Relaxed surfaces of NaAgMoO4 (Imma)

Miller indices refer to the conventional cell with roughly a = 6.5 Å, b = 6.5 Å, c = 9.3 Å. A slab's termination, or an adsorbate's site, needn't be the most stable one. Unless it was free, the lattice is the bulk crystal's, which may come from another functional.

A (010) slab (8 Ag, 8 Mo, 8 Na and 32 O atoms), relaxed in r2SCAN:
56
Lattice="6.3018 0 0 0 9.1216 0 0 0 28.3126" pbc="T T F"
Na 0 0.583 7.486
O 3.151 1.717 7.509
O 0 2.762 7.594
Mo 3.151 0.827 8.962
O 1.621 8.952 8.953
O 4.681 8.952 8.953
Mo 0 3.626 9.095
Ag 1.571 6.795 9.136
Ag 4.73 6.795 9.136
O 1.457 4.657 9.19
O 4.845 4.657 9.19
O 3.151 1.948 10.328
O 0 2.427 10.418
Na 3.151 4.512 10.746
Na 0 9.099 10.774
O 0 6.728 11.14
O 3.151 6.998 11.08
Ag 1.578 2.279 12.373
Ag 4.724 2.279 12.373
O 1.46 4.622 12.481
O 4.842 4.622 12.481
Mo 0 5.649 12.532
Mo 3.151 8.036 12.506
O 1.688 9.059 12.471
O 4.614 9.059 12.471
O 3.151 7.017 13.95
O 0 6.645 13.997
Na 3.151 4.559 14.154
Na 0 9.12 14.158
O 3.151 2.084 14.316
O 0 2.456 14.363
O 1.691 0.061 15.832
O 4.611 0.061 15.832
Mo 3.151 1.088 15.781
Mo 0 3.475 15.807
O 1.463 4.498 15.841
O 4.839 4.498 15.841
Ag 1.573 6.84 15.94
Ag 4.729 6.84 15.94
O 3.151 2.167 17.173
O 0 2.437 17.232
Na 3.151 4.538 17.539
Na 0 9.073 17.567
O 3.151 6.988 17.894
O 0 6.508 17.984
O 1.694 0.096 19.122
O 4.608 0.096 19.122
Ag 1.579 2.234 19.176
Ag 4.722 2.234 19.176
Mo 3.151 8.187 19.218
O 1.53 4.391 19.36
O 4.772 4.391 19.36
Mo 0 5.388 19.35
O 3.151 7.323 20.719
Na 3.151 5.144 20.826
O 0 6.277 20.804

A (031) slab (10 Ag, 10 Mo, 10 Na and 40 O atoms), relaxed in r2SCAN with the first 35 atoms held:
70
Lattice="6.3018 0 0 -3.1509 14.0921 0 0 0 28.469" pbc="T T F"
O 3.151 8.454 11.709
O 0 8.177 11.777
Na 3.151 6.043 12.051
Ag -1.575 13.089 12.051
Ag 1.575 13.089 12.051
O 0 3.909 12.325
O 3.151 3.632 12.394
O -1.694 10.793 12.617
O 1.694 10.793 12.617
Mo 3.151 9.797 12.863
Na 0 1.615 13.143
Mo 0 7.525 13.423
O -1.457 6.529 13.668
O 1.457 6.529 13.668
O 0 13.69 13.892
O 3.151 13.413 13.96
Ag 1.575 4.233 14.234
Ag 4.726 4.233 14.234
Na 0 11.279 14.234
O 3.151 9.144 14.509
O 0 8.868 14.577
O 1.694 1.937 14.801
O 4.607 1.937 14.801
Mo 3.151 0.941 15.046
Na 3.151 6.85 15.326
Mo 3.151 12.76 15.606
O -1.694 11.764 15.852
O 1.694 11.764 15.852
O 3.151 4.556 16.144
O 0 4.833 16.075
Na 0 2.422 16.418
Ag -1.575 9.468 16.418
Ag 1.575 9.468 16.418
O 3.151 0.288 16.692
O 0 0.011 16.76
O 3.151 11.551 7.517
Na 3.151 4.861 9.042
Mo 3.151 11.075 9.152
O -1.698 10.066 9.474
O 1.698 10.066 9.474
O 0 3.343 9.57
O 3.151 2.786 9.657
Na 0 0.966 9.878
Ag -1.567 7.907 9.943
Ag 1.567 7.907 9.943
O 3.151 12.585 10.168
O 1.465 5.668 10.372
O 4.837 5.668 10.372
Mo 0 4.645 10.706
Na 0 10.377 11.012
Mo 3.151 2.222 11.302
O 1.673 1.226 11.502
O 4.629 1.226 11.502
O -1.483 7.27 16.934
O 1.483 7.27 16.934
Mo 0 6.255 17.177
Na 0 12.242 17.539
Mo 3.151 3.767 17.77
O 1.719 2.719 17.984
O 4.583 2.719 17.984
O 3.151 10.088 18.193
Ag 1.558 0.644 18.675
Ag 4.744 0.644 18.675
Na 3.151 7.323 18.655
O 0 5.725 18.788
O 3.151 5.052 18.923
O -1.699 12.566 19.013
O 1.699 12.566 19.013
Mo 3.151 11.543 19.295
O 3.151 10.979 20.896
